Relaxed crystal structures

MoS2 (R3m), relaxed in rev-vdW-DF2:
{"group": "R3m", "cell": {"a": 3.172, "c": 18.439}, "sites": [["Mo", "3a", 0, 0, 0], ["S", "3a", 0, 0, 0.2484], ["S", "3a", 0, 0, 0.4184]]}

MoS2 (P-62c), relaxed in rev-vdW-DF2:
{"group": "P-62c", "cell": {"a": 8.383, "c": 12.88}, "sites": [["Mo", "2c", "1/3", "2/3", 0.25], ["Mo", "6h", 0.4769, 0.0956, 0.25], ["Mo", "6h", 0.7612, 0.9513, 0.25], ["S", "4f", "2/3", "1/3", 0.1277], ["S", "12i", 0.8103, 0.761, 0.1286], ["S", "12i", 0.0959, 0.6194, 0.128]]}

MoS2 (P-62c), relaxed in rev-vdW-DF2:
{"group": "P-62c", "cell": {"a": 11.425, "c": 12.886}, "sites": [["Mo", "2c", "1/3", "2/3", 0.25], ["Mo", "6h", 0.4099, 0.9742, 0.25], ["Mo", "6h", 0.4873, 0.2814, 0.25], ["Mo", "6h", 0.6408, 0.8972, 0.25], ["Mo", "6h", 0.8722, 0.8204, 0.25], ["S", "4f", "2/3", "1/3", 0.1278], ["S", "12i", 0.7437, 0.6415, 0.128], ["S", "12i", 0.8202, 0.9479, 0.1283], ["S", "12i", 0.9735, 0.5637, 0.1289], ["S", "12i", 0.2056, 0.4876, 0.128]]}

MoS3 (P21/m), relaxed in rev-vdW-DF2:
{"group": "P2_1/m", "cell": {"a": 5.028, "b": 3.184, "c": 8.852, "beta": 100.64}, "sites": [["Mo", "2e", 0.2553, 0.25, 0.6744], ["S", "2e", 0.7635, 0.25, 0.5397], ["S", "2e", 0.4393, 0.25, 0.1728], ["S", "2e", 0.9256, 0.25, 0.162]]}
